Relaxed structures from a DFT study of these cases:
- Fe on Cu's site in CuAl2 (I4/mcm)
- Fe on Al's site in CuAl2 (I4/mcm)

They can include metastable forms and reference structures, such as a clean host or a free molecule. Learned potentials proposed many of the starting structures, and made any amorphous part.

A periodic cell (Al128Cu63Fe, net moment 1.5 μB), relaxed in r2SCAN:
192
Lattice="-12.0028 0 -9.6007 0 12.0028 -9.6007 12.0028 0 -9.6007" pbc="T T T"
Al 0.964 9.959 -26.386
Al -2.043 11.039 -26.386
Al 0.96 8.047 -24.007
Al -0.956 9.954 -23.99
Al -3.955 11.043 -24.007
Al 2.049 11.047 -23.99
Cu 0.001 6.007 -22.804
Cu -3.003 9.001 -22.803
Cu 3.002 9 -22.803
Al 0.957 3.971 -21.605
Al 2.049 6.956 -21.603
Al -0.957 8.052 -21.607
Al -5.047 9.954 -21.603
Al 0.959 9.962 -21.599
Al -8.032 11.046 -21.605
Al -2.041 11.044 -21.599
Al 3.951 11.046 -21.607
Cu 0 6.018 -20.402
Cu -3.002 9.001 -20.402
Cu 3.002 9.001 -20.402
Al 0.929 2.007 -19.241
Al -0.957 3.971 -19.198
Al -3.959 5.041 -19.201
Al 2.041 5.042 -19.2
Al -2.049 6.956 -19.2
Al 3.957 6.957 -19.2
Al -5.045 8.046 -19.2
Al 6.962 8.044 -19.201
Al 0.957 8.052 -19.197
Al -6.961 9.962 -19.2
Al -0.959 9.962 -19.204
Al 5.047 9.954 -19.2
Al -3.95 11.046 -19.197
Al 2.041 11.044 -19.204
Al 8.032 11.046 -19.198
Al -9.996 11.074 -19.241
Cu 0 0 -17.979
Cu -2.989 2.984 -18.011
Cu 2.984 2.989 -18.011
Cu -6.001 6.001 -18.001
Cu -0.001 6.007 -18
Cu 6.001 6.001 -18.001
Cu -9.014 9.019 -18.011
Cu -3.002 9 -18
Cu 3.003 9.001 -18
Cu 9.019 9.014 -18.011
Al 2.043 0.964 -16.785
Al -0.964 2.043 -16.785
Al 5.045 2.05 -16.804
Al -5.039 3.956 -16.805
Al 0.952 3.951 -16.812
Al 6.957 3.956 -16.798
Al -8.046 5.045 -16.798
Al -2.05 5.045 -16.804
Al 3.956 5.039 -16.805
Al -9.952 6.958 -16.804
Al -3.956 6.957 -16.798
Al 2.046 6.954 -16.798
Al 8.047 6.964 -16.805
Al -6.964 8.047 -16.805
Al -0.96 8.047 -16.796
Al 5.045 8.046 -16.798
Al -5.049 9.956 -16.798
Al 0.956 9.954 -16.813
Al 6.958 9.952 -16.804
Al -2.049 11.047 -16.813
Al 3.955 11.043 -16.796
Al -8.052 11.051 -16.812
Cu 0 0 -15.596
Cu -3.005 2.999 -15.603
Cu 2.999 3.005 -15.603
Cu -6.001 6.001 -15.601
Cu -0.002 6.001 -15.601
Cu 6.001 6.001 -15.601
Cu -8.997 9.004 -15.603
Cu -3.005 9.004 -15.599
Cu 2.999 8.997 -15.599
Cu 9.004 8.997 -15.603
Cu 6.001 12.001 -15.601
Al -2.049 0.956 -14.389
Al 3.955 0.96 -14.406
Al -5.049 2.046 -14.404
Al 0.956 2.049 -14.389
Al 6.958 2.05 -14.398
Al -6.964 3.956 -14.397
Al -0.96 3.955 -14.406
Al 5.045 3.956 -14.404
Al -9.952 5.045 -14.398
Al -3.956 5.045 -14.404
Al 2.046 5.049 -14.404
Al 8.047 5.039 -14.397
Al -8.046 6.957 -14.404
Al -2.05 6.958 -14.398
Al 3.956 6.964 -14.397
Al 9.956 6.954 -14.404
Al -5.039 8.047 -14.397
Al 6.957 8.046 -14.404
Al 0.952 8.052 -14.39
Al -6.954 9.956 -14.404
Al -0.964 9.959 -14.418
Al 5.045 9.952 -14.398
Al 2.043 11.039 -14.418
Al -3.951 11.051 -14.39
Cu -5.996 -0.001 -13.203
Cu 0 0 -13.204
Cu 5.996 0.001 -13.203
Cu -9.014 2.984 -13.192
Cu -3.002 3.003 -13.202
Cu 3.003 3.002 -13.202
Cu 9.019 2.989 -13.192
Cu -6.001 6.001 -13.202
Cu -0.001 5.996 -13.203
Cu 6.001 6.001 -13.202
Cu -2.989 9.019 -13.192
Cu 2.984 9.014 -13.192
Al -3.95 0.957 -12.006
Al 2.041 0.959 -11.999
Al 8.032 0.957 -12.004
Al -6.961 2.041 -12.003
Al -0.959 2.041 -11.999
Al 5.047 2.049 -12.002
Al -5.045 3.957 -12.002
Al 0.957 3.95 -12.006
Al 6.962 3.959 -12.002
Al -8.044 5.041 -12.002
Al -2.049 5.047 -12.002
Al 3.957 5.045 -12.002
Al 9.962 5.042 -12.003
Al -3.959 6.962 -12.002
Al 2.041 6.961 -12.003
Al 8.046 6.957 -12.002
Al -6.957 8.046 -12.002
Al -0.957 8.032 -12.004
Al 5.041 8.044 -12.002
Al -5.042 9.962 -12.003
Al 0.929 9.996 -11.961
Al -2.007 11.074 -11.961
Cu -5.985 0 -10.801
Cu 0 0 -10.801
Cu 5.985 0 -10.801
Cu -8.995 3.008 -10.801
Cu -3.002 3.002 -10.801
Cu 3.002 3.002 -10.801
Cu 8.995 3.008 -10.801
Cu -6.001 6.001 -10.801
Cu 0 5.985 -10.801
Cu 6.001 6.001 -10.801
Cu -3.008 8.995 -10.801
Cu 3.008 8.995 -10.801
Al 9.996 0.929 -9.64
Al -8.032 0.957 -9.598
Al -2.041 0.959 -9.603
Al 3.95 0.957 -9.596
Al -5.047 2.049 -9.599
Al 0.959 2.041 -9.603
Al 6.961 2.041 -9.599
Al -6.962 3.959 -9.6
Al -0.957 3.95 -9.596
Al 5.045 3.957 -9.6
Al -3.957 5.045 -9.6
Al 2.049 5.047 -9.599
Al -2.041 6.961 -9.599
Al 3.959 6.962 -9.6
Al 0.957 8.032 -9.598
Al -0.929 9.996 -9.64
Cu -5.996 0.001 -8.399
Cu 0 0 -8.398
Cu 5.996 -0.001 -8.399
Cu -3.003 3.002 -8.4
Cu 3.002 3.003 -8.4
Cu 0.001 5.996 -8.399
Al -3.955 0.96 -7.196
Al 2.049 0.956 -7.212
Al 8.052 0.952 -7.212
Al -0.956 2.049 -7.212
Al 5.049 2.046 -7.197
Al 0.96 3.955 -7.196
Al -2.046 5.049 -7.197
Al -0.952 8.052 -7.212
Cu -6.001 0.002 -6
Cu 0 0 -6.006
Cu -2.999 3.005 -5.999
Cu 3.005 2.999 -5.999
Cu 0.002 6.001 -6
Al -2.043 0.964 -4.817
Al 3.951 0.952 -4.789
Al 0.964 2.043 -4.817
Al -0.952 3.951 -4.789
Cu 0 0 -3.623
Al 2.007 0.929 -2.36
Al -0.929 2.007 -2.36
Fe 0 0 -1.2

A periodic cell (Al127Cu64Fe, net moment 2.9 μB), relaxed in r2SCAN:
192
Lattice="-12.0028 0 -9.6007 0 12.0028 -9.6007 12.0028 0 -9.6007" pbc="T T T"
Al 0.959 8.051 -24.009
Al -0.951 9.961 -24.009
Al -3.962 11.043 -24.003
Al 2.047 11.049 -24.004
Cu 0.002 6.009 -22.806
Cu -2.993 9.004 -22.806
Cu 3.001 9.003 -22.802
Cu -6.019 11.99 -22.8
Al 0.952 3.964 -21.602
Al -2.041 5.049 -21.602
Al -3.953 6.961 -21.602
Al 2.044 6.958 -21.602
Al -0.954 8.048 -21.602
Al -5.038 9.954 -21.602
Al 0.955 9.957 -21.602
Al -2.044 11.047 -21.602
Al 3.959 11.048 -21.602
Cu 0.002 6.009 -20.398
Cu -2.993 9.004 -20.398
Cu 3.001 9.003 -20.402
Cu -6.019 11.99 -20.403
Al -10.013 10.992 -19.288
Al 0.945 2.046 -19.2
Al -0.958 3.969 -19.197
Al -3.953 5.049 -19.198
Al 2.041 5.04 -19.2
Al -2.041 6.961 -19.195
Al 3.955 6.956 -19.201
Al -5.034 8.044 -19.197
Al 6.957 8.045 -19.202
Al 0.959 8.051 -19.195
Al -6.956 9.947 -19.2
Al -0.951 9.961 -19.195
Al 5.046 9.96 -19.201
Al -3.962 11.043 -19.2
Al 2.047 11.049 -19.199
Al 8.046 11.045 -19.206
Cu 0 0.008 -18.001
Cu -3.002 3.003 -17.999
Cu 2.997 2.996 -18.004
Cu -5.999 6 -17.999
Cu 0.003 6.01 -17.991
Cu 6.001 6.001 -18.003
Cu -8.994 9.002 -18.001
Cu -2.992 9.005 -17.991
Cu 3.005 9.003 -18.002
Cu 9.021 9.008 -18.014
Cu -6.006 11.999 -18.004
Cu 6 12.002 -17.999
Al 2.044 0.952 -16.807
Al -0.956 2.05 -16.796
Al -5.047 3.956 -16.798
Al 0.956 3.964 -16.796
Al -2.041 5.049 -16.795
Al 3.956 5.043 -16.803
Al -3.953 6.961 -16.795
Al 2.049 6.964 -16.792
Al 8.05 6.961 -16.808
Al -6.952 8.047 -16.796
Al 5.051 8.047 -16.806
Al -0.942 8.06 -16.79
Al -11.025 9.98 -16.811
Al -5.038 9.958 -16.796
Al 0.978 9.98 -16.792
Al 6.965 9.958 -16.806
Al -8.05 11.046 -16.807
Al 3.953 11.046 -16.796
Al -2.038 11.051 -16.792
Al 9.964 11.051 -16.811
Cu 0 0.005 -15.601
Cu -3.001 3 -15.599
Cu 2.999 2.999 -15.604
Cu -6.002 6.001 -15.599
Cu 0.006 6.02 -15.589
Cu 6.003 6 -15.604
Cu -8.998 9.003 -15.601
Cu -2.982 9.008 -15.589
Cu 3.008 9.002 -15.601
Cu 9.011 9.005 -15.611
Cu -6.003 12.002 -15.604
Cu 5.996 11.999 -15.599
Al -2.046 0.955 -14.402
Al 3.959 0.958 -14.403
Al -5.054 2.04 -14.398
Al 0.958 2.045 -14.402
Al 6.957 2.043 -14.405
Al -6.962 3.948 -14.398
Al -0.957 3.956 -14.4
Al 5.044 3.957 -14.405
Al -9.962 5.04 -14.403
Al -3.961 5.041 -14.398
Al 2.043 5.045 -14.397
Al 8.05 5.049 -14.405
Al -8.047 6.956 -14.402
Al -2.049 6.953 -14.388
Al 3.965 6.954 -14.402
Al 9.962 6.961 -14.408
Al -5.046 8.045 -14.4
Al 6.969 8.044 -14.406
Al 0.969 8.074 -14.366
Al 5.047 9.947 -14.403
Al -6.957 9.96 -14.402
Al -0.928 9.972 -14.366
Al -3.957 11.045 -14.397
Al 1.99 10.992 -14.314
Cu 0.001 0 -13.201
Cu 6.005 0.001 -13.201
Cu -9.015 2.983 -13.199
Cu -3.006 2.993 -13.2
Cu 3.001 3.004 -13.201
Cu 8.996 3.008 -13.203
Cu -6.009 5.996 -13.2
Cu -0.006 5.998 -13.199
Cu 6.009 5.995 -13.203
Cu -3.004 8.996 -13.199
Cu 3.025 8.971 -13.198
Al -3.97 0.949 -12.001
Al 2.046 0.958 -12.001
Al 8.05 0.958 -12.001
Al -6.97 2.032 -12.001
Al -0.958 2.043 -12.001
Al 5.046 2.045 -12.001
Al 11.035 2.064 -12.001
Al -5.055 3.947 -12.001
Al 0.954 3.956 -12.001
Al 6.958 3.957 -12.001
Al -8.053 5.032 -12.001
Al -2.049 5.041 -12.001
Al 3.959 5.049 -12.001
Al -3.961 6.953 -12.001
Al 2.038 6.965 -12.001
Al -6.959 8.044 -12.001
Al 5.065 8.035 -12.001
Al -0.927 8.075 -12.001
Fe 0.887 9.889 -12.001
Al -5.046 9.956 -12.001
Al -2.037 11.04 -12.001
Al 3.92 11.013 -12.001
Cu 0.001 0 -10.801
Cu 6.005 0.001 -10.801
Cu -9.015 2.983 -10.802
Cu -3.006 2.993 -10.802
Cu 3.001 3.004 -10.801
Cu 8.996 3.008 -10.799
Cu -6.009 5.996 -10.802
Cu -0.006 5.998 -10.803
Cu 6.009 5.995 -10.799
Cu -3.004 8.996 -10.803
Cu 3.025 8.971 -10.804
Al -8.084 0.918 -9.602
Al -2.046 0.955 -9.6
Al 3.959 0.958 -9.599
Al 9.954 0.964 -9.6
Al -5.054 2.04 -9.604
Al 0.958 2.045 -9.6
Al 6.957 2.043 -9.597
Al -6.962 3.948 -9.604
Al -0.957 3.956 -9.601
Al 5.044 3.957 -9.597
Al -3.961 5.041 -9.604
Al 2.043 5.045 -9.605
Al -2.049 6.953 -9.614
Al 3.965 6.954 -9.6
Al 0.969 8.074 -9.636
Al -0.928 9.972 -9.636
Cu 0 0.005 -8.401
Cu -3.001 3 -8.403
Cu 2.999 2.999 -8.398
Cu 0.006 6.02 -8.413
Al -3.959 0.955 -7.202
Al 2.044 0.952 -7.195
Al 8.043 0.955 -7.199
Al -6.962 2.04 -7.21
Al -0.956 2.05 -7.206
Al 5.041 2.04 -7.191
Al -5.047 3.956 -7.204
Al 0.956 3.964 -7.206
Al -2.041 5.049 -7.207
Al 3.956 5.043 -7.199
Al 2.049 6.964 -7.21
Al -0.942 8.06 -7.212
Cu 0 0.008 -6
Cu -3.002 3.003 -6.003
Cu 2.997 2.996 -5.998
Cu 0.003 6.01 -6.011
Al 3.918 0.918 -4.799
Al -2.049 0.964 -4.802
Al 0.945 2.046 -4.802
Al -0.958 3.969 -4.805
Cu -0.031 0.024 -3.597
Al 2.011 0.92 -2.4
Cu -0.031 0.024 -1.203
